Relaxed surfaces of Co5Ge7Rh16 (P4/mmm)

Miller indices refer to the conventional cell with roughly a = 5.8 Å, c = 11.6 Å. A slab's termination, or an adsorbate's site, needn't be the most stable one. Unless it was free, the lattice is the bulk crystal's, which may come from another functional.

A (110) slab (15 Co, 21 Ge and 48 Rh atoms, net moment 48.8 μB), relaxed in r2SCAN with the first 40 atoms held:
84
Lattice="8.2522 0 0 0 11.6207 0 0 0 24.6625" pbc="T T F"
Ge 0 0 5.946
Rh 2.02 1.497 5.995
Rh 6.232 1.497 5.995
Rh 2.071 4.323 5.963
Rh 6.181 4.323 5.963
Ge 0 5.81 5.957
Ge 4.126 5.81 5.975
Rh 2.071 7.298 5.963
Rh 6.181 7.298 5.963
Rh 2.02 10.124 5.995
Rh 6.232 10.124 5.995
Co 4.126 0 6.105
Co 2.117 0 7.947
Co 6.135 0 7.947
Rh 0 1.46 8.014
Rh 4.126 1.551 8.046
Ge 2.045 2.93 7.981
Ge 6.207 2.93 7.981
Rh 0 4.325 7.991
Rh 4.126 4.33 8.01
Co 2.064 5.81 7.956
Co 6.188 5.81 7.956
Rh 0 7.296 7.991
Rh 4.126 7.29 8.01
Ge 2.045 8.691 7.981
Ge 6.207 8.691 7.981
Rh 4.126 10.069 8.046
Rh 0 10.161 8.014
Co 0 0 10.046
Ge 4.126 0 10.046
Rh 2.07 1.483 10.046
Rh 6.182 1.483 10.046
Rh 2.062 4.329 10.046
Rh 6.191 4.329 10.046
Ge 0 5.81 10.046
Ge 4.126 5.81 10.046
Rh 2.062 7.291 10.046
Rh 6.191 7.291 10.046
Rh 2.07 10.138 10.046
Rh 6.182 10.138 10.046
Co 2.075 0 12.109
Co 6.178 0 12.109
Rh 0 1.478 12.102
Rh 4.126 1.481 12.09
Ge 2.065 2.923 12.123
Ge 6.187 2.923 12.123
Rh 0 4.323 12.103
Rh 4.126 4.328 12.099
Co 2.06 5.81 12.111
Co 6.192 5.81 12.111
Rh 0 7.298 12.103
Rh 4.126 7.293 12.099
Ge 2.065 8.698 12.123
Ge 6.187 8.698 12.123
Rh 0 10.142 12.102
Rh 4.126 10.14 12.09
Ge 0 0 14.117
Ge 0 5.81 14.103
Ge 4.126 5.81 14.1
Co 4.126 0 14.193
Rh 2.069 1.493 14.164
Rh 6.183 1.493 14.164
Rh 2.063 4.335 14.185
Rh 6.189 4.335 14.185
Rh 2.063 7.286 14.185
Rh 6.189 7.286 14.185
Rh 2.069 10.127 14.164
Rh 6.183 10.127 14.164
Rh 0 1.452 16.111
Rh 4.126 1.531 16.117
Rh 0 4.339 16.107
Rh 4.126 4.346 16.105
Rh 0 7.281 16.107
Rh 4.126 7.274 16.105
Rh 4.126 10.09 16.117
Rh 0 10.169 16.111
Co 2.111 0 16.265
Co 6.141 0 16.265
Ge 2.046 2.91 16.286
Ge 6.206 2.91 16.286
Ge 2.046 8.71 16.286
Ge 6.206 8.71 16.286
Co 2.065 5.81 16.396
Co 6.188 5.81 16.396

A (110) slab with N added as an adsorbate (15 Co, 21 Ge, 1 N and 48 Rh atoms, net moment 46.2 μB), relaxed in r2SCAN with the first 44 atoms held:
85
Lattice="8.2522 0 0 0 11.6207 0 0 0 24.6625" pbc="T T F"
Co 2.065 5.81 5.77
Co 6.187 5.81 5.77
Co 2.111 0 5.897
Co 6.142 0 5.897
Ge 2.046 2.911 5.877
Ge 6.206 2.911 5.877
Ge 2.046 8.71 5.877
Ge 6.206 8.71 5.877
Rh 0 1.453 6.049
Rh 4.126 1.53 6.043
Rh 4.126 10.091 6.043
Rh 0 10.168 6.049
Rh 0 4.34 6.055
Rh 4.126 4.345 6.058
Rh 0 7.281 6.055
Rh 4.126 7.275 6.058
Ge 0 0 8.037
Co 4.126 0 7.967
Rh 2.07 1.495 7.998
Rh 6.182 1.495 7.998
Rh 2.062 4.332 7.98
Rh 6.19 4.332 7.98
Rh 2.062 7.288 7.98
Rh 6.19 7.288 7.98
Rh 2.07 10.126 7.998
Rh 6.182 10.126 7.998
Ge 0 5.81 8.055
Ge 4.126 5.81 8.056
Rh 0 1.483 10.046
Rh 0 10.138 10.046
Co 2.063 0 10.053
Co 6.189 0 10.053
Rh 4.126 1.483 10.061
Ge 2.063 2.918 10.053
Ge 6.189 2.918 10.053
Rh 0 4.329 10.055
Rh 4.126 4.329 10.052
Co 2.063 5.81 10.053
Co 6.189 5.81 10.053
Rh 0 7.291 10.055
Rh 4.126 7.291 10.052
Ge 2.063 8.703 10.053
Ge 6.189 8.703 10.053
Rh 4.126 10.138 10.061
Ge 4.104 0 12.099
Rh 2.05 1.487 12.107
Rh 6.191 1.482 12.102
Rh 2.071 4.327 12.129
Rh 6.192 4.344 12.111
Ge 0.016 5.81 12.121
Ge 4.12 5.81 12.113
Rh 2.071 7.294 12.129
Rh 6.192 7.276 12.111
Rh 2.05 10.134 12.107
Rh 6.191 10.139 12.102
Co 8.244 0 12.171
Rh 4.15 1.52 14.097
Rh 4.15 10.101 14.097
Co 2.1 0 14.206
Co 6.222 0 14.172
Rh 0.018 1.511 14.176
Ge 2.089 2.886 14.213
Ge 6.212 2.953 14.151
Rh 0.025 4.328 14.167
Rh 4.132 4.329 14.157
Co 2.077 5.81 14.212
Co 6.205 5.81 14.205
Rh 0.025 7.293 14.167
Rh 4.132 7.292 14.157
Ge 2.089 8.734 14.213
Ge 6.212 8.668 14.151
Rh 0.018 10.11 14.176
Co 4.276 0 16.103
Ge 8.099 0 16.183
Rh 6.216 1.558 16.152
Rh 2.067 4.311 16.202
Rh 6.194 4.326 16.191
Ge 0.009 5.81 16.195
Ge 4.131 5.81 16.19
Rh 2.067 7.31 16.202
Rh 6.194 7.295 16.191
Rh 6.216 10.063 16.152
Rh 1.921 1.408 16.317
Rh 1.921 10.212 16.317
N 2.897 0 17.133

A (110) slab with N added as an adsorbate (15 Co, 21 Ge, 1 N and 48 Rh atoms, net moment 47.4 μB), relaxed in r2SCAN with the first 44 atoms held:
85
Lattice="8.2522 0 0 0 11.6207 0 0 0 24.6625" pbc="T T F"
Co 2.065 5.81 5.77
Co 6.187 5.81 5.77
Co 2.111 0 5.897
Co 6.142 0 5.897
Ge 2.046 2.911 5.877
Ge 6.206 2.911 5.877
Ge 2.046 8.71 5.877
Ge 6.206 8.71 5.877
Rh 0 1.453 6.049
Rh 4.126 1.53 6.043
Rh 4.126 10.091 6.043
Rh 0 10.168 6.049
Rh 0 4.34 6.055
Rh 4.126 4.345 6.058
Rh 0 7.281 6.055
Rh 4.126 7.275 6.058
Ge 0 0 8.037
Co 4.126 0 7.967
Rh 2.07 1.495 7.998
Rh 6.182 1.495 7.998
Rh 2.062 4.332 7.98
Rh 6.19 4.332 7.98
Rh 2.062 7.288 7.98
Rh 6.19 7.288 7.98
Rh 2.07 10.126 7.998
Rh 6.182 10.126 7.998
Ge 0 5.81 8.055
Ge 4.126 5.81 8.056
Rh 0 1.483 10.046
Rh 0 10.138 10.046
Co 2.063 0 10.053
Co 6.189 0 10.053
Rh 4.126 1.483 10.061
Ge 2.063 2.918 10.053
Ge 6.189 2.918 10.053
Rh 0 4.329 10.055
Rh 4.126 4.329 10.052
Co 2.063 5.81 10.053
Co 6.189 5.81 10.053
Rh 0 7.291 10.055
Rh 4.126 7.291 10.052
Ge 2.063 8.703 10.053
Ge 6.189 8.703 10.053
Rh 4.126 10.138 10.061
Co 0 0.025 12.108
Rh 2.057 1.477 12.133
Rh 6.195 1.477 12.133
Rh 2.063 4.329 12.12
Rh 6.189 4.329 12.12
Ge 0 5.806 12.118
Ge 4.126 5.808 12.111
Rh 2.063 7.283 12.114
Rh 6.189 7.283 12.114
Rh 2.056 10.154 12.114
Rh 6.196 10.154 12.114
Ge 4.126 11.617 12.098
Rh 4.126 1.471 14.102
Rh 4.126 4.32 14.14
Rh 4.126 10.078 14.116
Rh 0 10.16 14.118
Rh 0 1.477 14.24
Ge 2.052 2.919 14.194
Ge 6.2 2.919 14.194
Rh 0 4.323 14.168
Co 2.064 5.811 14.201
Co 6.189 5.811 14.201
Rh 0 7.293 14.168
Rh 4.126 7.286 14.162
Ge 2.049 8.685 14.159
Ge 6.204 8.685 14.159
Co 2.085 11.592 14.232
Co 6.167 11.592 14.232
Ge 0 0.016 16.208
Rh 2.315 1.504 16.214
Rh 5.937 1.504 16.214
Rh 2.069 4.356 16.194
Rh 6.184 4.356 16.194
Ge 0 5.805 16.204
Ge 4.126 5.801 16.188
Rh 2.058 7.305 16.193
Rh 6.194 7.305 16.193
Rh 1.944 10.046 16.18
Rh 6.308 10.046 16.18
Co 4.126 11.227 16.29
N 4.126 1.292 16.784

A (110) slab with O added as an adsorbate (15 Co, 21 Ge, 1 O and 48 Rh atoms, net moment 48.2 μB), relaxed in r2SCAN with the first 44 atoms held:
85
Lattice="8.2522 0 0 0 11.6207 0 0 0 24.6625" pbc="T T F"
Co 2.065 5.81 5.77
Co 6.187 5.81 5.77
Co 2.111 0 5.897
Co 6.142 0 5.897
Ge 2.046 2.911 5.877
Ge 6.206 2.911 5.877
Ge 2.046 8.71 5.877
Ge 6.206 8.71 5.877
Rh 0 1.453 6.049
Rh 4.126 1.53 6.043
Rh 4.126 10.091 6.043
Rh 0 10.168 6.049
Rh 0 4.34 6.055
Rh 4.126 4.345 6.058
Rh 0 7.281 6.055
Rh 4.126 7.275 6.058
Ge 0 0 8.037
Co 4.126 0 7.967
Rh 2.07 1.495 7.998
Rh 6.182 1.495 7.998
Rh 2.062 4.332 7.98
Rh 6.19 4.332 7.98
Rh 2.062 7.288 7.98
Rh 6.19 7.288 7.98
Rh 2.07 10.126 7.998
Rh 6.182 10.126 7.998
Ge 0 5.81 8.055
Ge 4.126 5.81 8.056
Rh 0 1.483 10.046
Rh 0 10.138 10.046
Co 2.063 0 10.053
Co 6.189 0 10.053
Rh 4.126 1.483 10.061
Ge 2.063 2.918 10.053
Ge 6.189 2.918 10.053
Rh 0 4.329 10.055
Rh 4.126 4.329 10.052
Co 2.063 5.81 10.053
Co 6.189 5.81 10.053
Rh 0 7.291 10.055
Rh 4.126 7.291 10.052
Ge 2.063 8.703 10.053
Ge 6.189 8.703 10.053
Rh 4.126 10.138 10.061
Co 0 0.023 12.122
Rh 2.051 1.478 12.124
Rh 6.202 1.478 12.124
Rh 2.061 4.327 12.123
Rh 6.191 4.327 12.123
Ge 0 5.805 12.119
Ge 4.126 5.803 12.111
Rh 2.063 7.282 12.114
Rh 6.189 7.282 12.114
Rh 2.049 10.151 12.112
Rh 6.204 10.151 12.112
Ge 4.126 11.608 12.09
Rh 4.126 1.493 14.061
Rh 4.126 4.316 14.145
Rh 4.126 10.038 14.085
Rh 0 10.181 14.144
Rh 0 1.485 14.227
Ge 2.048 2.918 14.206
Ge 6.204 2.918 14.206
Rh 0 4.335 14.169
Co 2.068 5.81 14.203
Co 6.184 5.81 14.203
Rh 0 7.293 14.17
Rh 4.126 7.282 14.156
Ge 2.034 8.687 14.161
Ge 6.218 8.687 14.161
Co 2.111 11.606 14.23
Co 6.141 11.606 14.23
Co 4.126 11.415 16.1
Ge 0 0.071 16.218
Rh 2.208 1.488 16.19
Rh 6.044 1.488 16.19
Rh 2.068 4.361 16.199
Rh 6.184 4.361 16.199
Ge 0 5.814 16.209
Ge 4.126 5.808 16.187
Rh 2.058 7.309 16.192
Rh 6.194 7.309 16.192
Rh 1.957 10.075 16.164
Rh 6.295 10.075 16.164
O 4.126 1.291 17.06

A (110) slab with O added as an adsorbate (15 Co, 21 Ge, 1 O and 48 Rh atoms, net moment 48.4 μB), relaxed in r2SCAN with the first 44 atoms held:
85
Lattice="8.2522 0 0 0 11.6207 0 0 0 24.6625" pbc="T T F"
Co 2.065 5.81 5.77
Co 6.187 5.81 5.77
Co 2.111 0 5.897
Co 6.142 0 5.897
Ge 2.046 2.911 5.877
Ge 6.206 2.911 5.877
Ge 2.046 8.71 5.877
Ge 6.206 8.71 5.877
Rh 0 1.453 6.049
Rh 4.126 1.53 6.043
Rh 4.126 10.091 6.043
Rh 0 10.168 6.049
Rh 0 4.34 6.055
Rh 4.126 4.345 6.058
Rh 0 7.281 6.055
Rh 4.126 7.275 6.058
Ge 0 0 8.037
Co 4.126 0 7.967
Rh 2.07 1.495 7.998
Rh 6.182 1.495 7.998
Rh 2.062 4.332 7.98
Rh 6.19 4.332 7.98
Rh 2.062 7.288 7.98
Rh 6.19 7.288 7.98
Rh 2.07 10.126 7.998
Rh 6.182 10.126 7.998
Ge 0 5.81 8.055
Ge 4.126 5.81 8.056
Rh 0 1.483 10.046
Rh 0 10.138 10.046
Co 2.063 0 10.053
Co 6.189 0 10.053
Rh 4.126 1.483 10.061
Ge 2.063 2.918 10.053
Ge 6.189 2.918 10.053
Rh 0 4.329 10.055
Rh 4.126 4.329 10.052
Co 2.063 5.81 10.053
Co 6.189 5.81 10.053
Rh 0 7.291 10.055
Rh 4.126 7.291 10.052
Ge 2.063 8.703 10.053
Ge 6.189 8.703 10.053
Rh 4.126 10.138 10.061
Ge 4.137 0 12.121
Co 8.225 0 12.131
Rh 2.066 1.476 12.11
Rh 6.191 1.485 12.11
Rh 2.068 4.329 12.125
Rh 6.192 4.34 12.115
Ge 0.01 5.81 12.118
Ge 4.124 5.81 12.113
Rh 2.068 7.292 12.125
Rh 6.192 7.28 12.115
Rh 2.066 10.145 12.11
Rh 6.191 10.136 12.11
Rh 0.045 1.52 14.13
Rh 0.045 10.101 14.13
Co 2.097 0 14.169
Co 6.225 0 14.203
Rh 4.153 1.49 14.168
Ge 2.096 2.912 14.198
Ge 6.203 2.934 14.16
Rh 0.013 4.327 14.163
Rh 4.133 4.329 14.161
Co 2.069 5.81 14.207
Co 6.203 5.81 14.206
Rh 0.013 7.294 14.163
Rh 4.133 7.291 14.161
Ge 2.096 8.708 14.198
Ge 6.203 8.687 14.16
Rh 4.153 10.13 14.168
Ge 8.237 0 16.117
Co 4.418 0 16.219
Rh 2.049 1.415 16.209
Rh 6.343 1.568 16.176
Rh 2.047 4.318 16.197
Rh 6.182 4.326 16.192
Ge 4.11 5.81 16.192
Ge 8.236 5.81 16.193
Rh 2.047 7.303 16.197
Rh 6.182 7.295 16.192
Rh 6.343 10.052 16.176
Rh 2.049 10.206 16.209
O 3.037 0 17.365
